Relaxed structures from a DFT study of interstitial C near the interface of SiO2 on the polar faces of 4H-SiC

They can include metastable forms and reference structures, such as a clean host or a free molecule. Learned potentials proposed many of the starting structures, and made any amorphous part.

A periodic cell (C92H8O63Si120, charge -1, net moment 1 μB), relaxed in r2SCAN:
283
Lattice="11.0972 0 0 -0.4268 11.089 0 -0.8096 0.6209 25.9901" pbc="T T T"
C 4.083 4.617 0.504
C 4.957 1.627 0.641
C 9.29 5.995 0.584
C 3.206 7.62 0.635
C 6.191 6.837 0.701
C 8.313 9.021 0.682
C 2.335 10.554 0.747
C 10.869 0.117 0.752
C 7.979 1.029 0.75
C 1.912 2.375 0.76
C 10.042 3.03 0.822
C 7.066 3.883 0.776
C 1.005 5.29 0.77
C 0.213 8.284 0.8
C 5.33 9.803 0.779
Si 3.651 2.885 1.24
Si 2.785 5.843 1.171
Si 7.945 7.262 1.24
Si 5.759 5.108 1.3
Si 4.913 8.069 1.34
Si 1.923 8.813 1.341
Si 7.06 10.304 1.273
Si 1.479 0.657 1.378
Si 6.616 2.169 1.354
Si 0.634 3.561 1.406
Si 8.783 4.324 1.36
Si -0.21 6.572 1.417
Si 10.013 9.498 1.367
Si 4.054 11.033 1.353
Si 9.657 1.351 1.508
C 2.773 5.826 3.122
C 6.611 2.135 3.235
C 3.638 2.883 3.166
C 8.759 4.348 3.24
C 5.747 5.093 3.193
C 7.918 7.286 3.164
C 4.902 8.055 3.213
C 1.926 8.789 3.227
C 10.021 9.513 3.249
C 7.058 10.29 3.184
C 4.054 11.021 3.233
C 1.488 0.652 3.258
C 9.62 1.372 3.337
C 0.64 3.59 3.274
C -0.215 6.56 3.269
Si 5.327 3.37 3.837
Si 2.358 4.109 3.825
Si 7.461 5.581 3.832
Si 4.469 6.324 3.816
Si 1.511 7.05 3.838
Si 6.625 8.538 3.803
Si 6.192 0.407 3.855
Si 3.202 1.162 3.852
Si 0.229 1.877 3.92
Si 8.317 2.619 3.88
Si 10.465 4.83 3.883
Si 9.598 7.789 3.863
Si 3.63 9.289 3.859
Si 0.638 10.011 3.874
Si 8.744 10.736 3.895
C 6.183 0.393 5.749
C 5.325 3.357 5.741
C 2.357 4.102 5.736
C 7.457 5.576 5.731
C 4.465 6.319 5.723
C 1.503 7.051 5.737
C 6.611 8.536 5.714
C 3.198 1.148 5.758
C 0.214 1.874 5.795
C 8.31 2.614 5.763
C 10.454 4.829 5.764
C 9.595 7.786 5.755
C 3.622 9.28 5.754
C 0.635 10.007 5.771
C 8.737 10.733 5.776
Si 1.494 0.647 6.401
Si 9.59 1.375 6.382
Si 6.6 2.116 6.372
Si 3.625 2.87 6.384
Si 0.652 3.609 6.378
Si 8.739 4.342 6.365
Si 5.744 5.091 6.353
Si 2.773 5.823 6.376
Si -0.206 6.558 6.363
Si 7.878 7.304 6.353
Si 4.902 8.044 6.359
Si 1.921 8.775 6.382
Si 10.022 9.509 6.391
Si 7.028 10.252 6.385
Si 4.051 11.002 6.385
C 8.739 4.343 8.248
C 5.737 5.096 8.241
C -0.205 6.568 8.244
C 7.872 7.316 8.235
C 1.489 0.653 8.292
C 9.585 1.377 8.259
C 6.59 2.111 8.26
C 3.622 2.87 8.286
C 0.652 3.612 8.26
C 2.768 5.827 8.279
C 4.898 8.049 8.261
C 1.917 8.78 8.278
C 10.02 9.519 8.28
C 7.023 10.261 8.283
C 4.044 11.005 8.286
Si 7.001 3.843 8.838
Si 9.171 6.099 8.828
Si 7.882 0.901 8.913
Si 4.89 1.636 8.939
Si 1.918 2.386 8.923
Si 10.046 3.094 8.852
Si 4.043 4.594 8.916
Si 1.06 5.332 8.908
Si 6.173 6.816 8.886
Si 3.199 7.551 8.913
Si 0.206 8.287 8.899
Si 8.304 9.03 8.901
Si 5.318 9.768 8.918
Si 2.34 10.508 8.915
Si -0.656 11.251 8.906
C 10.053 3.086 10.717
C 6.99 3.838 10.693
C 9.165 6.107 10.681
C 7.882 0.911 10.829
C 1.912 2.397 10.833
C 4.042 4.598 10.827
C 1.055 5.331 10.822
C 6.171 6.818 10.789
C 3.197 7.557 10.825
C 0.198 8.284 10.792
C 8.298 9.035 10.8
C 5.313 9.772 10.829
C 2.33 10.512 10.807
C -0.663 11.261 10.8
C 4.884 1.637 10.869
Si 8.735 4.344 11.114
Si 1.475 0.663 11.414
Si 5.775 5.079 11.396
Si -0.256 6.55 11.401
Si 7.886 7.288 11.395
Si 1.899 8.787 11.421
Si 10.016 9.53 11.398
Si 7.022 10.268 11.445
Si 9.592 1.415 11.454
Si 6.608 2.155 11.453
Si 3.605 2.887 11.502
Si 0.606 3.608 11.461
Si 2.767 5.831 11.456
Si 4.905 8.047 11.467
Si 4.022 10.987 11.479
C 8.737 4.326 12.842
C 1.474 0.661 13.276
C 5.813 5.067 13.281
C -0.286 6.52 13.305
C 7.899 7.259 13.295
C 1.875 8.781 13.299
C 10.013 9.546 13.271
C 7.016 10.269 13.343
C 9.582 1.44 13.435
C 6.618 2.165 13.388
C 0.563 3.611 13.418
C 2.78 5.843 13.367
C 4.917 8.041 13.417
C 4.014 10.966 13.405
C 3.578 2.904 13.473
Si 7.633 5.427 13.816
Si 9.595 7.802 13.849
Si 8.353 2.863 13.898
Si 10.196 4.781 13.867
Si 4.549 6.284 13.927
Si 1.417 7.058 13.902
Si 0.613 10.029 13.891
Si 8.727 10.768 13.936
Si 6.159 0.421 13.968
Si 3.156 1.131 13.975
Si 0.221 1.86 13.996
Si 5.343 3.398 13.964
Si 6.661 8.514 13.975
Si 3.552 9.204 14.034
Si 2.243 4.18 14.05
C 8.719 4.392 15.167
H 1.257 7.132 15.35
O 9.542 7.935 15.484
O 0.658 10.191 15.543
O 6.001 0.46 15.584
O 2.94 1.005 15.613
O 5.492 3.604 15.604
O 4.768 6.147 15.563
O 6.992 8.556 15.614
O 8.736 10.513 15.573
O 0.412 1.642 15.665
O 1.988 4.463 15.674
O 3.311 8.939 15.657
Si 8.495 9 16.134
Si 1.508 0.525 16.232
H 8.699 4.434 16.253
Si 5.167 4.895 16.523
Si 6.163 0.776 17.142
H 10.344 1.718 17.079
Si 2.385 5.12 17.108
O 2.437 6.736 17.107
Si 3.062 8.236 17.11
O 7.38 1.822 17.311
O 3.866 4.55 17.425
O 6.262 5.27 17.648
O 8.783 8.944 17.702
O 4.822 1.458 17.777
O 4.53 8.178 17.775
O 6.063 10.427 17.835
O 1.171 11.475 17.841
O 9.948 1.492 17.933
O 2.069 9.086 18.074
O 1.471 4.594 18.338
Si 8.552 2.133 18.381
O 8.7 3.747 18.554
Si 5.568 9.086 18.597
O 8.933 6.444 18.689
Si 8.393 7.961 18.919
O 6.777 8.087 18.999
Si 1.44 10.296 18.952
Si 4.512 2.239 19.174
Si 5.859 5.038 19.241
O 2.967 2.678 19.367
O 5.489 3.479 19.417
Si 8.675 5.057 19.507
O 8.09 1.399 19.75
Si 1.811 3.754 19.698
H 4.79 5.921 19.688
O 0.06 9.95 19.713
O 4.825 9.592 19.928
O 7.194 5.248 20.134
O 0.465 2.991 20.19
O 2.473 10.672 20.16
O 4.92 1.185 20.321
O 9.055 8.508 20.272
O 9.742 4.835 20.697
Si 4.02 10.774 20.657
O 2.242 4.759 20.928
Si 10.054 9.632 20.858
Si 8.598 1.103 21.25
Si -0.584 3.54 21.317
O 9.189 10.934 21.271
O 9.444 2.412 21.706
O 5.803 7.374 21.755
C 6.427 8.313 21.785
O 0.649 6.581 22.023
O 7.289 0.878 22.185
O -0.357 9.002 22.183
O 4.454 10.639 22.209
Si 1.468 5.21 22.301
O 0.328 4.061 22.568
Si -0.034 7.66 23.018
Si 5.58 11.463 23.058
O 2.452 5.473 23.562
O 9.656 7.125 23.704
O 5.226 1.519 23.854
O 1.111 7.936 24.135
O 4.126 3.69 24.199
O 6.119 10.527 24.245
O 9.749 2.135 24.322
O 8.639 4.645 24.314
O 5.044 5.992 24.295
O 3.963 8.216 24.28
O 2.366 10.118 24.314
O 8.683 10.467 24.309
O -0.01 11.312 24.318
O 2.632 1.588 24.36
O 6.778 8.154 24.386
Si 3.661 5.154 24.615
Si 4.088 2.198 24.756
Si 5.325 7.496 24.844
Si 2.453 8.573 24.788
Si 7.344 9.672 24.832
Si 10.049 0.62 24.878
Si 9.322 6.053 24.911
Si 1.494 11.331 24.898
Si 8.767 3.19 25.096
O 7.452 2.142 25.341
O -0.205 5.711 25.358
H 1.01 3.018 25.656
H 6.268 4.492 25.671
H -0.619 8.874 25.695
H 4.486 10.431 25.678

A periodic cell (C92H8O63Si120, charge -1, net moment 1 μB), relaxed in r2SCAN:
283
Lattice="11.0972 0 0 -0.4268 11.089 0 -0.8096 0.6209 25.9901" pbc="T T T"
C 4.07 4.634 0.52
C 4.953 1.644 0.645
C 9.291 6.009 0.586
C 3.203 7.635 0.637
C 6.191 6.859 0.692
C 8.31 9.033 0.676
C 10.866 0.128 0.756
C 7.978 1.044 0.754
C 1.909 2.389 0.767
C 10.044 3.04 0.836
C 7.063 3.898 0.773
C 1.007 5.306 0.787
C 0.212 8.296 0.803
C 5.326 9.819 0.782
C 2.331 10.571 0.752
Si 3.647 2.899 1.249
Si 2.782 5.861 1.186
Si 7.943 7.276 1.238
Si 5.757 5.126 1.295
Si 4.911 8.085 1.34
Si 1.921 8.828 1.344
Si 7.058 10.318 1.272
Si 1.475 0.67 1.383
Si 6.613 2.184 1.354
Si 0.634 3.575 1.417
Si 8.782 4.337 1.361
Si -0.211 6.586 1.425
Si 10.009 9.509 1.368
Si 4.051 11.049 1.356
Si 9.654 1.361 1.516
C 2.771 5.84 3.132
C 6.609 2.147 3.236
C 3.634 2.894 3.172
C 8.757 4.359 3.241
C 5.745 5.107 3.191
C 7.916 7.297 3.163
C 4.899 8.067 3.214
C 1.923 8.801 3.23
C 7.055 10.301 3.185
C 4.052 11.034 3.236
C 1.485 0.663 3.262
C 9.617 1.382 3.344
C 0.638 3.602 3.282
C -0.217 6.572 3.276
C 10.017 9.524 3.251
Si 5.326 3.382 3.838
Si 2.356 4.121 3.832
Si 7.458 5.593 3.832
Si 4.468 6.336 3.819
Si 1.508 7.063 3.844
Si 6.622 8.549 3.803
Si 6.19 0.419 3.856
Si 3.199 1.172 3.856
Si 0.226 1.888 3.925
Si 8.315 2.63 3.882
Si 10.462 4.841 3.888
Si 9.594 7.8 3.866
Si 3.628 9.301 3.86
Si 0.634 10.021 3.876
Si 8.741 10.745 3.898
C 6.181 0.402 5.75
C 5.323 3.366 5.742
C 2.355 4.111 5.74
C 7.454 5.584 5.732
C 4.464 6.328 5.725
C 1.5 7.06 5.741
C 6.609 8.544 5.715
C 3.195 1.156 5.761
C 0.212 1.883 5.8
C 8.308 2.622 5.765
C 10.452 4.838 5.768
C 9.592 7.795 5.758
C 3.62 9.288 5.755
C 0.632 10.015 5.773
C 8.735 10.741 5.778
Si 1.492 0.654 6.404
Si 9.587 1.383 6.384
Si 6.598 2.124 6.373
Si 3.623 2.878 6.386
Si 0.65 3.617 6.381
Si 8.736 4.351 6.366
Si 5.742 5.099 6.354
Si 2.771 5.832 6.379
Si -0.209 6.567 6.366
Si 7.876 7.313 6.355
Si 4.9 8.052 6.361
Si 1.918 8.784 6.384
Si 10.02 9.517 6.394
Si 7.026 10.26 6.386
Si 4.049 11.01 6.387
C 8.736 4.349 8.249
C 5.735 5.102 8.242
C -0.207 6.574 8.247
C 7.87 7.322 8.236
C 1.486 0.659 8.295
C 9.582 1.383 8.26
C 6.588 2.116 8.26
C 3.62 2.876 8.288
C 0.649 3.619 8.262
C 2.766 5.833 8.281
C 4.896 8.055 8.262
C 1.914 8.787 8.28
C 10.018 9.525 8.282
C 7.021 10.267 8.284
C 4.042 11.011 8.288
Si 6.999 3.848 8.838
Si 9.168 6.104 8.83
Si 7.88 0.906 8.914
Si 4.888 1.641 8.94
Si 1.915 2.391 8.924
Si 10.043 3.099 8.853
Si 4.04 4.6 8.916
Si 1.057 5.338 8.909
Si 6.171 6.822 8.886
Si 3.196 7.557 8.914
Si 0.204 8.293 8.902
Si 8.303 9.036 8.902
Si 5.315 9.774 8.919
Si 2.338 10.513 8.918
Si -0.658 11.256 8.908
C 10.051 3.088 10.718
C 6.988 3.84 10.693
C 9.163 6.11 10.682
C 7.88 0.913 10.829
C 1.908 2.4 10.833
C 4.039 4.601 10.825
C 1.051 5.334 10.823
C 6.169 6.822 10.788
C 3.195 7.56 10.825
C 0.197 8.288 10.795
C 8.297 9.038 10.801
C 5.311 9.776 10.829
C 2.328 10.516 10.81
C -0.666 11.264 10.802
C 4.882 1.64 10.87
Si 8.733 4.346 11.113
Si 1.472 0.666 11.416
Si 5.772 5.082 11.393
Si -0.259 6.553 11.404
Si 7.884 7.291 11.395
Si 1.898 8.79 11.424
Si 10.014 9.533 11.401
Si 7.021 10.27 11.445
Si 9.59 1.418 11.457
Si 6.606 2.155 11.453
Si 3.601 2.89 11.499
Si 0.603 3.611 11.462
Si 2.763 5.833 11.454
Si 4.903 8.051 11.466
Si 4.021 10.989 11.481
C 8.734 4.326 12.84
C 1.472 0.662 13.278
C 5.809 5.066 13.276
C -0.289 6.522 13.308
C 7.896 7.259 13.296
C 1.875 8.782 13.305
C 10.012 9.547 13.274
C 7.015 10.268 13.34
C 9.581 1.441 13.438
C 6.615 2.162 13.389
C 0.56 3.612 13.421
C 2.774 5.844 13.362
C 4.915 8.042 13.414
C 4.013 10.966 13.408
C 3.573 2.904 13.464
Si 7.63 5.427 13.814
Si 8.35 2.864 13.898
Si 10.192 4.782 13.868
Si 4.542 6.285 13.916
Si 1.415 7.058 13.904
Si 9.592 7.803 13.853
Si 0.613 10.03 13.895
Si 8.725 10.768 13.936
Si 6.16 0.415 13.971
Si 3.156 1.132 13.972
Si 0.22 1.86 14
Si 5.337 3.394 13.95
Si 2.241 4.181 14.049
Si 6.659 8.514 13.974
Si 3.553 9.202 14.041
C 8.712 4.395 15.164
H 1.261 7.127 15.353
O 9.537 7.938 15.489
O 0.665 10.192 15.547
O 6.017 0.419 15.59
O 2.946 1.01 15.61
O 5.471 3.59 15.589
O 4.747 6.145 15.551
O 6.986 8.556 15.613
O 8.732 10.514 15.573
O 0.417 1.639 15.67
O 1.996 4.46 15.675
O 3.326 8.928 15.667
Si 8.488 9.002 16.138
Si 1.52 0.525 16.235
H 8.692 4.435 16.248
Si 5.155 4.888 16.494
Si 6.171 0.741 17.148
H 10.359 1.635 17.077
Si 2.389 5.113 17.113
O 2.438 6.729 17.116
Si 3.068 8.229 17.122
O 7.386 1.795 17.305
O 3.873 4.552 17.428
O 6.278 5.263 17.585
O 8.767 8.955 17.707
O 4.824 1.43 17.762
O 4.524 8.172 17.816
O 1.192 11.477 17.844
O 9.949 1.401 17.923
O 6.06 10.402 17.869
O 2.061 9.077 18.07
Si 8.58 2.111 18.35
O 1.484 4.574 18.345
O 8.806 3.727 18.445
O 9.004 6.457 18.642
Si 5.584 9.054 18.643
Si 8.409 7.95 18.918
O 6.792 8.041 19.019
Si 1.457 10.294 18.954
Si 4.537 2.215 19.161
Si 5.9 5.007 19.173
O 3.002 2.675 19.384
O 5.523 3.454 19.365
Si 8.761 5.035 19.401
O 8.098 1.452 19.749
Si 1.836 3.742 19.707
H 4.867 5.901 19.69
O 0.076 9.963 19.721
O 7.272 5.193 19.992
O 4.886 9.549 20.004
O 2.513 10.649 20.149
O 0.505 2.955 20.204
O 4.959 1.157 20.299
O 9.061 8.508 20.274
O 9.788 4.809 20.625
Si 4.055 10.754 20.671
O 2.244 4.768 20.931
Si 10.055 9.642 20.851
Si 8.6 1.123 21.244
O 9.174 10.938 21.247
Si -0.561 3.529 21.301
O 9.463 2.415 21.714
O 0.642 6.6 22.013
O 7.292 0.89 22.179
O -0.363 9.023 22.185
O 4.459 10.668 22.233
Si 1.458 5.228 22.296
C 6.717 4.983 22.516
O 7.024 6.067 22.472
O 0.321 4.078 22.559
Si -0.034 7.68 23.015
Si 5.58 11.509 23.068
O 2.422 5.497 23.57
O 9.666 7.14 23.714
O 5.223 1.575 23.846
O 1.111 7.956 24.129
O 4.093 3.722 24.213
O 9.757 2.145 24.327
O 8.687 4.652 24.336
O 4.986 6.034 24.315
O 6.741 8.208 24.331
O 3.954 8.265 24.27
O 2.358 10.143 24.317
O 8.683 10.478 24.305
O 6.124 10.597 24.27
O -0.013 11.322 24.322
O 2.626 1.609 24.365
Si 3.619 5.179 24.634
Si 4.078 2.227 24.759
Si 5.311 7.54 24.83
Si 2.445 8.599 24.789
Si 7.333 9.697 24.825
Si 10.047 0.628 24.882
Si 9.342 6.073 24.923
Si 1.489 11.352 24.904
Si 8.782 3.196 25.11
O 7.461 2.156 25.347
O -0.188 5.734 25.372
H 1.006 3.033 25.663
H 6.265 4.502 25.668
H -0.622 8.884 25.698
H 4.48 10.448 25.68

A periodic cell (C92H8O63Si120, charge -1, net moment 1 μB), relaxed in r2SCAN:
283
Lattice="11.0972 0 0 -0.4268 11.089 0 -0.8096 0.6209 25.9901" pbc="T T T"
C 4.047 4.595 0.516
C 9.101 6.247 0.63
C 3.196 7.645 0.598
C 7.998 1.116 0.728
C 4.969 1.639 0.693
C 0.921 5.378 0.686
C 6.151 6.877 0.727
C 8.308 9.15 0.711
C 10.903 0.231 0.797
C 1.909 2.433 0.768
C 10.003 3.17 0.793
C 7.027 3.946 0.758
C 0.217 8.388 0.791
C 5.34 9.842 0.785
C 2.359 10.603 0.764
Si 2.746 5.871 1.133
Si 3.646 2.899 1.272
Si 8.729 4.461 1.31
Si 5.716 5.143 1.316
Si -0.278 6.678 1.347
Si 4.887 8.11 1.332
Si 1.93 8.859 1.331
Si 7.059 10.397 1.276
Si 1.504 0.722 1.409
Si 6.621 2.23 1.36
Si 0.609 3.643 1.366
Si 7.84 7.423 1.352
Si 10.024 9.604 1.388
Si 4.069 11.062 1.391
Si 9.658 1.467 1.502
C 2.746 5.872 3.097
C 6.61 2.198 3.239
C 3.629 2.922 3.188
C 0.625 3.663 3.245
C 8.733 4.44 3.209
C 5.723 5.144 3.204
C -0.251 6.633 3.223
C 7.867 7.388 3.229
C 4.88 8.11 3.215
C 1.92 8.84 3.222
C 7.044 10.364 3.194
C 1.494 0.711 3.279
C 9.61 1.455 3.331
C 10.015 9.588 3.263
C 4.052 11.065 3.262
Si 5.318 3.42 3.849
Si 2.341 4.161 3.814
Si 7.436 5.651 3.841
Si 4.441 6.377 3.808
Si 1.483 7.102 3.812
Si 6.586 8.624 3.835
Si 6.188 0.471 3.868
Si 3.201 1.207 3.878
Si 0.222 1.946 3.907
Si 8.309 2.7 3.872
Si 10.443 4.902 3.855
Si 9.579 7.861 3.869
Si 3.615 9.335 3.872
Si 0.637 10.066 3.88
Si 8.732 10.813 3.893
C 5.315 3.403 5.75
C 2.345 4.146 5.73
C 10.44 4.881 5.746
C 7.44 5.628 5.737
C 4.449 6.365 5.721
C 1.485 7.094 5.722
C 6.588 8.594 5.738
C 6.175 0.445 5.761
C 3.191 1.192 5.775
C 0.207 1.925 5.788
C 8.301 2.67 5.759
C 9.583 7.838 5.758
C 3.609 9.323 5.765
C 0.627 10.053 5.775
C 8.727 10.787 5.777
Si 1.485 0.693 6.403
Si 9.581 1.428 6.378
Si 6.593 2.166 6.377
Si 3.615 2.915 6.388
Si 0.639 3.658 6.37
Si 8.728 4.394 6.362
Si 5.729 5.136 6.355
Si 2.756 5.867 6.369
Si -0.219 6.605 6.358
Si 7.864 7.356 6.356
Si 4.885 8.088 6.37
Si 1.907 8.816 6.382
Si 10.012 9.559 6.392
Si 7.018 10.306 6.396
Si 4.042 11.045 6.396
C 8.732 4.381 8.247
C 5.728 5.134 8.244
C -0.214 6.604 8.242
C 7.864 7.354 8.238
C 1.479 0.691 8.295
C 9.577 1.416 8.257
C 6.584 2.149 8.264
C 3.614 2.908 8.291
C 0.642 3.651 8.255
C 2.758 5.863 8.275
C 4.887 8.083 8.269
C 1.907 8.814 8.279
C 10.012 9.558 8.281
C 7.017 10.3 8.291
C 4.037 11.04 8.295
Si 6.994 3.88 8.839
Si 9.163 6.134 8.828
Si 7.876 0.938 8.917
Si 4.884 1.671 8.942
Si 1.908 2.422 8.923
Si 10.038 3.129 8.851
Si 4.034 4.631 8.917
Si 1.052 5.367 8.905
Si 6.165 6.851 8.889
Si 3.189 7.583 8.915
Si 0.198 8.321 8.9
Si 8.298 9.066 8.904
Si 5.311 9.801 8.924
Si 2.331 10.541 8.915
Si -0.665 11.287 8.908
C 10.048 3.108 10.716
C 6.984 3.862 10.695
C 9.162 6.13 10.681
C 7.878 0.934 10.834
C 1.906 2.422 10.833
C 4.037 4.623 10.828
C 1.051 5.355 10.821
C 6.167 6.841 10.791
C 3.192 7.579 10.826
C 0.193 8.309 10.795
C 8.296 9.057 10.801
C 5.31 9.794 10.832
C 2.325 10.536 10.807
C -0.67 11.286 10.804
C 4.88 1.661 10.873
Si 8.731 4.366 11.115
Si 1.47 0.687 11.413
Si 5.77 5.102 11.398
Si -0.259 6.572 11.401
Si 7.883 7.309 11.393
Si 1.896 8.809 11.423
Si 10.012 9.553 11.403
Si 7.022 10.288 11.447
Si 9.587 1.435 11.462
Si 6.604 2.174 11.458
Si 3.6 2.912 11.501
Si 0.6 3.631 11.459
Si 2.762 5.853 11.459
Si 4.901 8.067 11.468
Si 4.019 11.006 11.481
C 8.733 4.336 12.842
C 1.473 0.676 13.274
C 5.811 5.077 13.284
C -0.287 6.532 13.305
C 7.899 7.269 13.291
C 1.876 8.793 13.302
C 10.013 9.558 13.278
C 7.02 10.273 13.34
C 6.615 2.17 13.398
C 0.558 3.623 13.415
C 2.776 5.856 13.371
C 4.916 8.047 13.415
C 4.013 10.975 13.405
C 9.579 1.448 13.451
C 3.577 2.919 13.468
Si 7.632 5.438 13.815
Si 8.351 2.874 13.902
Si 10.193 4.793 13.865
Si 4.546 6.291 13.934
Si 1.415 7.07 13.906
Si 9.595 7.812 13.852
Si 0.616 10.041 13.889
Si 6.163 0.415 13.966
Si 3.159 1.144 13.966
Si 0.221 1.871 14.001
Si 5.342 3.405 13.967
Si 2.237 4.189 14.047
Si 6.659 8.518 13.969
Si 3.555 9.206 14.042
Si 8.725 10.769 13.954
C 8.716 4.405 15.168
H 1.255 7.145 15.354
O 9.539 7.928 15.488
O 0.672 10.2 15.538
O 2.954 1.023 15.601
O 5.497 3.599 15.606
O 4.764 6.14 15.571
O 6.98 8.535 15.607
O 8.725 10.488 15.591
O 5.605 11.459 15.583
O 0.424 1.648 15.668
O 1.969 4.452 15.669
O 3.339 8.899 15.665
Si 8.477 8.971 16.149
Si 1.529 0.533 16.224
H 8.697 4.443 16.254
Si 5.156 4.883 16.529
Si 6.193 0.638 17.148
H 10.353 1.677 17.089
Si 2.368 5.081 17.116
O 2.413 6.698 17.119
Si 3.079 8.185 17.115
O 7.405 1.679 17.335
O 3.851 4.52 17.415
O 6.232 5.24 17.677
O 8.732 8.861 17.72
O 4.849 1.306 17.769
O 4.532 8.088 17.812
O 6.08 10.294 17.848
O 1.221 11.464 17.822
O 9.977 1.421 17.943
O 2.095 9.061 18.055
O 1.475 4.509 18.343
Si 8.565 2.015 18.404
O 8.64 3.638 18.536
O 8.885 6.346 18.689
Si 5.57 8.982 18.656
Si 8.383 7.872 18.948
Si 1.464 10.273 18.921
Si 4.501 2.105 19.139
O 6.774 7.999 19.103
O 2.927 2.459 19.195
Si 5.809 4.952 19.258
O 5.416 3.392 19.377
Si 8.618 4.95 19.487
Si 1.822 3.547 19.622
O 0.031 9.956 19.581
H 4.757 5.838 19.745
O 8.146 1.266 19.783
O 4.837 9.51 19.981
O 0.436 2.862 20.121
O 7.15 5.127 20.147
O 2.467 10.589 20.176
O 4.904 1.103 20.335
O 9.12 8.409 20.27
O 9.7 4.703 20.649
Si 4.016 10.692 20.692
Si -0.956 9.545 20.794
O 2.424 4.372 20.903
Si 8.637 0.955 21.294
Si -0.601 3.427 21.254
O 9.24 10.785 21.322
O 9.482 2.274 21.74
O 1.234 6.496 21.722
O -0.034 8.901 21.967
O 7.306 0.709 22.207
Si 1.622 4.983 22.181
O 4.446 10.556 22.248
O 0.316 4.041 22.439
Si 0.391 7.511 22.67
O 10.125 6.693 23.006
Si 5.673 11.172 23.124
O 2.367 5.025 23.605
O 1.377 7.778 23.936
O 6.338 9.963 24.019
O 5.391 1.138 24.14
O 8.706 4.564 24.079
O 4.752 5.948 24.224
O 2.772 1.545 24.349
O 4.371 3.551 24.257
Si 9.501 5.983 24.309
O 4.133 8.297 24.318
O 2.352 10.083 24.305
O 8.651 10.963 24.313
O 0.062 11.397 24.343
O 9.984 2.361 24.412
O 6.898 7.02 24.461
Si 3.602 4.925 24.642
O 8.626 8.436 24.616
Si 2.567 8.546 24.737
Si 4.24 2.063 24.82
Si 10.19 0.849 24.943
Si 5.326 7.297 24.883
Si 7.719 9.779 24.872
Si 1.564 11.336 24.913
C 8.197 7.144 25.026
Si 8.814 3.271 25.071
O 7.524 2.207 25.309
O -0.253 5.86 25.258
H 1.046 3.05 25.66
H 6.213 4.537 25.653
H -0.605 9 25.687
H 4.496 10.459 25.684
